Relaxed structures from a DFT study of an O vacancy near the interface of amorphous HfO2 on monolayer WS2

They can include metastable forms and reference structures, such as a clean host or a free molecule. Learned potentials proposed many of the starting structures, and made any amorphous part.

A reaction's end (H10Hf46O95S32W16, charge +2), relaxed in HSE06+D3(BJ):
199
Lattice="12.6808 0 0 0 10.9819 0 0 0 19.6542" pbc="T T T"
S 10.743 7.042 1.43
S 1.238 7.055 1.432
S 7.57 7.055 1.442
S 2.832 9.825 1.433
S 9.16 9.836 1.445
S 12.341 9.83 1.412
S 1.235 1.577 1.464
S 4.4 1.583 1.456
S 7.572 1.578 1.453
S 10.754 1.587 1.484
S 2.814 4.317 1.476
S 5.991 4.307 1.462
S 9.17 4.296 1.479
S 12.328 4.303 1.46
S 4.395 7.069 1.462
S 5.988 9.826 1.461
W 12.336 0.647 3.008
W 2.819 0.662 3.005
W 5.991 0.661 3.007
W 9.153 0.664 3.004
W 1.232 3.407 3.021
W 4.407 3.409 3.012
W 7.573 3.4 3.014
W 10.752 3.409 3.039
W 5.989 6.148 3.002
W 9.152 6.145 2.995
W 12.336 6.146 2.989
W 2.82 6.153 3.007
W 1.236 8.893 2.964
W 4.409 8.899 2.996
W 7.569 8.889 2.984
W 10.763 8.889 2.955
S 4.412 1.582 4.549
S 1.236 7.076 4.536
S 7.572 7.071 4.544
S 10.738 7.069 4.513
S 2.811 9.789 4.526
S 9.171 9.778 4.496
S 12.343 9.78 4.51
S 1.222 1.575 4.551
S 7.568 1.57 4.565
S 10.732 1.551 4.57
S 2.825 4.329 4.574
S 5.99 4.328 4.56
S 9.151 4.329 4.571
S 12.339 4.341 4.571
S 4.409 7.072 4.551
S 5.995 9.805 4.555
H 2.847 0.998 6.344
H 2.673 0.259 6.377
H 11.36 7.869 6.615
H 8.943 9.993 6.689
H 8.936 3.413 7.159
O 12.109 7.783 7.211
O 11.866 10.678 7.208
O 11.982 2.497 7.372
H 6.256 5.414 7.436
O 9.109 10.64 7.378
Hf 10.622 1.136 7.482
O 6.745 6.242 7.557
O 3.46 6.542 7.651
O 8.867 2.804 7.908
O 5.267 3.895 7.878
O 4.273 9.825 7.946
O 1.297 4.825 7.995
O 1.909 9.882 8.029
O 2.65 2.663 8.185
Hf 3.471 4.662 8.237
O 5.135 1.126 8.306
Hf 12.556 6.133 8.373
Hf 3.077 0.609 8.483
O 11.105 4.853 8.452
Hf 12.667 9.461 8.499
Hf 3.198 8.222 8.619
O 7.522 8.906 8.577
Hf 6.584 2.616 8.689
Hf 0.644 2.957 8.714
Hf 5.994 10.229 8.856
O 1.163 7.665 9.005
O 7.495 0.664 9.253
O 1.024 1.07 9.347
Hf 7.167 6.945 9.294
O 10.479 0.633 9.401
Hf 9.123 9.948 9.43
O 9.118 6.32 9.47
O 5.21 7.892 9.547
O 10.739 8.746 9.463
O 7.459 4.366 9.629
Hf 9.589 4.302 9.698
O 3.658 5.113 10.192
O 3.212 0.193 10.402
O 12.274 6.369 10.395
O 11.311 3.094 10.457
O 0.464 9.695 10.492
O 5.983 2.489 10.569
O 1.084 3.699 10.554
O 2.987 8.119 10.707
O 5.828 10.49 10.793
O 8.486 8.447 10.895
O 8.684 2.628 10.966
Hf 10.208 7.234 10.99
O 6.422 6.145 11.122
Hf 0.865 7.854 11.216
Hf 1.216 0.482 11.299
Hf 10.38 1.508 11.289
Hf 4.532 6.845 11.278
O 8.928 10.874 11.303
Hf 7.157 1.009 11.432
O 10.319 5.206 11.424
Hf 6.799 4.112 11.642
Hf 12.279 4.591 11.747
Hf 2.818 3.953 11.759
Hf 4.103 10.158 11.942
O 1.513 5.512 12.082
O 11.658 8.109 12.129
O 12.1 0.762 12.237
O 2.052 2.109 12.346
O 4.889 4.144 12.422
O 5.164 8.469 12.453
O 2.155 10.203 12.552
Hf 8.304 9.236 12.792
O 6.959 2.374 13.033
O 9.322 7.33 13.027
O 4.644 0.601 13.061
O 8.205 4.649 13.058
O 1.521 7.874 13.081
O 3.763 6.449 13.163
O 7.177 10.817 13.179
O 9.857 1.674 13.265
O 12.418 3.513 13.415
O 10.002 9.777 13.528
O 12.225 6.095 13.743
O 2.756 4.052 13.805
Hf 1.789 6.085 14.106
Hf 11.089 7.909 14.104
Hf 11.19 0.339 14.172
Hf 1.39 2.5 14.293
Hf 8.606 2.998 14.303
O 6.058 5.901 14.251
Hf 5.037 7.673 14.349
Hf 8.097 6.251 14.441
O 7.202 8.266 14.379
Hf 5.981 0.873 14.487
Hf 4.672 4.452 14.543
Hf 1.639 9.419 14.45
O 12.284 9.574 14.523
O 1.782 0.477 14.783
O 3.596 9.041 14.869
O 4.821 2.458 15.181
O 10.05 6.162 15.189
Hf 11.61 4.759 15.284
O 12.485 1.689 15.404
O 0.974 4.531 15.439
O 10.255 3.231 15.469
O 7.875 4.501 15.544
O 3.487 5.863 15.531
O 1.325 7.53 15.451
O 7.587 1.774 15.552
O 5.752 10.288 15.686
O 10.22 0.506 15.844
O 10.024 8.675 15.906
O 2.298 2.543 16.202
O 5.287 7.79 16.372
O 7.887 6.916 16.497
O 5.322 4.475 16.639
O 12.024 6.457 16.561
Hf 7.097 8.873 16.603
O 1.686 9.617 16.721
Hf 1.328 0.656 16.822
Hf 3.938 9.456 16.887
Hf 11.268 2.033 17.093
Hf 4.28 2.397 17.158
O 11.854 4.012 17.245
Hf 10.211 7.089 17.169
O 8.119 10.49 17.163
Hf 0.859 7.684 17.35
O 3.387 0.481 17.374
Hf 1.257 3.942 17.395
Hf 7.246 5.045 17.36
Hf 10.288 10.146 17.398
O 12.098 0.081 17.468
Hf 7.796 1.523 17.532
Hf 3.84 5.946 17.518
O 1.683 5.879 17.939
O 3.113 7.868 17.851
O 5.858 1.523 17.953
O 11.65 8.431 17.994
O 0.582 2.158 18.083
O 3.3 3.95 18.095
O 9.775 1.224 18.227
O 7.866 3.406 18.156
O 5.699 9.405 18.159
O 9.19 5.634 18.259
O 9.004 8.493 18.288
O 5.717 6.075 18.539
H 5.881 10.273 18.538
H 9.564 4.853 18.672
H 5.888 6.861 19.062
H 8.864 8.339 19.222
